Relaxed crystal structures

Ba2AuI3 (P21/m), relaxed in r2SCAN+rVV10:
{"group": "P2_1/m", "cell": {"a": 9.085, "b": 4.851, "c": 10.554, "beta": 84.22}, "sites": [["Ba", "2e", 0.2652, 0.25, 0.1736], ["Ba", "2e", 0.7609, 0.25, 0.3676], ["Au", "2e", 0.0891, 0.25, 0.4731], ["I", "2e", 0.6523, 0.25, 0.0604], ["I", "2e", 0.0215, 0.25, 0.8169], ["I", "2e", 0.5376, 0.25, 0.6567]]}

Ra2AuI3 (P21/m), relaxed in r2SCAN+rVV10:
{"group": "P2_1/m", "cell": {"a": 9.293, "b": 4.988, "c": 10.665, "beta": 84.48}, "sites": [["Ra", "2e", 0.259, 0.25, 0.1714], ["Ra", "2e", 0.7592, 0.25, 0.3678], ["Au", "2e", 0.084, 0.25, 0.4757], ["I", "2e", 0.6486, 0.25, 0.0596], ["I", "2e", 0.0274, 0.25, 0.8225], ["I", "2e", 0.5376, 0.25, 0.6595]]}

Ba3AuI5 (P-6m2), relaxed in r2SCAN+rVV10:
{"group": "P-6m2", "cell": {"a": 15.323, "c": 5.231}, "sites": [["Ba", "1b", 0, 0, 0.5], ["Ba", "1d", "1/3", "2/3", 0.5], ["Ba", "1f", "2/3", "1/3", 0.5], ["Ba", "6l", 0.3201, 0.3226, 0], ["Au", "3j", 0.0734, 0.9266, 0], ["I", "3j", 0.4191, 0.5809, 0], ["I", "3j", 0.7534, 0.2466, 0], ["I", "3k", 0.1887, 0.8113, 0.5], ["I", "3k", 0.5296, 0.4704, 0.5], ["I", "3k", 0.8682, 0.1318, 0.5]]}

Ba3AuI5 (Pnma), relaxed in r2SCAN+rVV10:
{"group": "Pnma", "cell": {"a": 9.09, "b": 4.866, "c": 32.406}, "sites": [["Au", "4c", 0.0861, 0.25, 0.4912], ["Ba", "4c", 0.7458, 0.25, 0.4574], ["Ba", "4c", 0.2267, 0.25, 0.3939], ["Ba", "4c", 0.6518, 0.75, 0.2831], ["I", "4c", 0.556, 0.25, 0.5509], ["I", "4c", 0.6017, 0.25, 0.358], ["I", "4c", 0.0587, 0.25, 0.6026], ["I", "4c", 0.281, 0.75, 0.3183], ["I", "4c", 0.9441, 0.25, 0.2756]]}

Ca3AuI5 (P-3m1), relaxed in r2SCAN+rVV10:
{"group": "P-3m1", "cell": {"a": 4.421, "c": 39.949}, "sites": [["Au", "2d", "1/3", "2/3", 0.0168], ["Ca", "2d", "2/3", "1/3", 0.0598], ["I", "2c", 0, 0, 0.1044], ["I", "2d", "2/3", "1/3", 0.1912], ["Ca", "2c", 0, 0, 0.2361], ["I", "2d", "1/3", "2/3", 0.281], ["I", "2d", "2/3", "1/3", 0.3671], ["Ca", "2c", 0, 0, 0.412], ["I", "2d", "1/3", "2/3", 0.4569]]}

Ba3AuI5 (Pnma), relaxed in r2SCAN+rVV10:
{"group": "Pnma", "cell": {"a": 27.057, "b": 4.956, "c": 10.623}, "sites": [["Au", "4c", 0.0288, 0.25, 0.4815], ["Ba", "4c", 0.9187, 0.25, 0.3511], ["Ba", "4c", 0.2585, 0.25, 0.4053], ["Ba", "4c", 0.5847, 0.25, 0.3026], ["I", "4c", 0.8447, 0.25, 0.6238], ["I", "4c", 0.3877, 0.25, 0.4706], ["I", "4c", 0.1769, 0.25, 0.7007], ["I", "4c", 0.7114, 0.25, 0.3912], ["I", "4c", 0.5087, 0.25, 0.6865]]}

Ba10Au3I17 (P21/m), relaxed in r2SCAN+rVV10:
{"group": "P2_1/m", "cell": {"a": 9.089, "b": 4.87, "c": 54.306, "beta": 88.91}, "sites": [["Ba", "2e", 0.7429, 0.25, 0.0254], ["Ba", "2e", 0.2194, 0.25, 0.0633], ["Ba", "2e", 0.6376, 0.75, 0.1294], ["Ba", "2e", 0.1331, 0.75, 0.1689], ["Ba", "2e", 0.6999, 0.25, 0.235], ["Ba", "2e", 0.2147, 0.25, 0.2728], ["Ba", "2e", 0.7174, 0.75, 0.3236], ["Ba", "2e", 0.2323, 0.75, 0.3616], ["Ba", "2e", 0.7987, 0.25, 0.4275], ["Ba", "2e", 0.2938, 0.25, 0.4673], ["Au", "2e", 0.0854, 0.25, 0.0053], ["Au", "2e", 0.5526, 0.25, 0.293], ["Au", "2e", 0.3795, 0.75, 0.3035], ["I", "2e", 0.4406, 0.75, 0.0304], ["I", "2e", 0.9343, 0.75, 0.0612], ["I", "2e", 0.5922, 0.25, 0.0847], ["I", "2e", 0.2691, 0.75, 0.1084], ["I", "2e", 0.9294, 0.25, 0.1339], ["I", "2e", 0.4259, 0.25, 0.1644], ["I", "2e", 0.7598, 0.75, 0.1899], ["I", "2e", 0.0775, 0.25, 0.2135], ["I", "2e", 0.4143, 0.75, 0.237], ["I", "2e", 0.9136, 0.75, 0.2678], ["I", "2e", 0.0187, 0.25, 0.3286], ["I", "2e", 0.5179, 0.25, 0.3595], ["I", "2e", 0.8546, 0.75, 0.3829], ["I", "2e", 0.1723, 0.25, 0.4066], ["I", "2e", 0.5058, 0.75, 0.4321], ["I", "2e", 0.0021, 0.75, 0.4626], ["I", "2e", 0.6632, 0.25, 0.488]]}

Ba2AuI3 (P21/m), relaxed in r2SCANh:
{"group": "P2_1/m", "cell": {"a": 9.17, "b": 4.895, "c": 10.7, "beta": 84.07}, "sites": [["Ba", "2e", 0.2688, 0.25, 0.1737], ["Ba", "2e", 0.7629, 0.25, 0.368], ["Au", "2e", 0.0912, 0.25, 0.4718], ["I", "2e", 0.6538, 0.25, 0.0607], ["I", "2e", 0.0177, 0.25, 0.8133], ["I", "2e", 0.5369, 0.25, 0.6559]]}

LaAuI2 (C2/m), relaxed in r2SCAN+rVV10:
{"group": "C2/m", "cell": {"a": 12.772, "b": 4.443, "c": 9.257, "beta": 89.98}, "sites": [["La", "4i", 0.2413, 0, 0.2254], ["Au", "4i", 0.3682, 0, 0.9455], ["I", "4i", 0.3625, 0, 0.5609], ["I", "4i", 0.9349, 0, 0.2056]]}
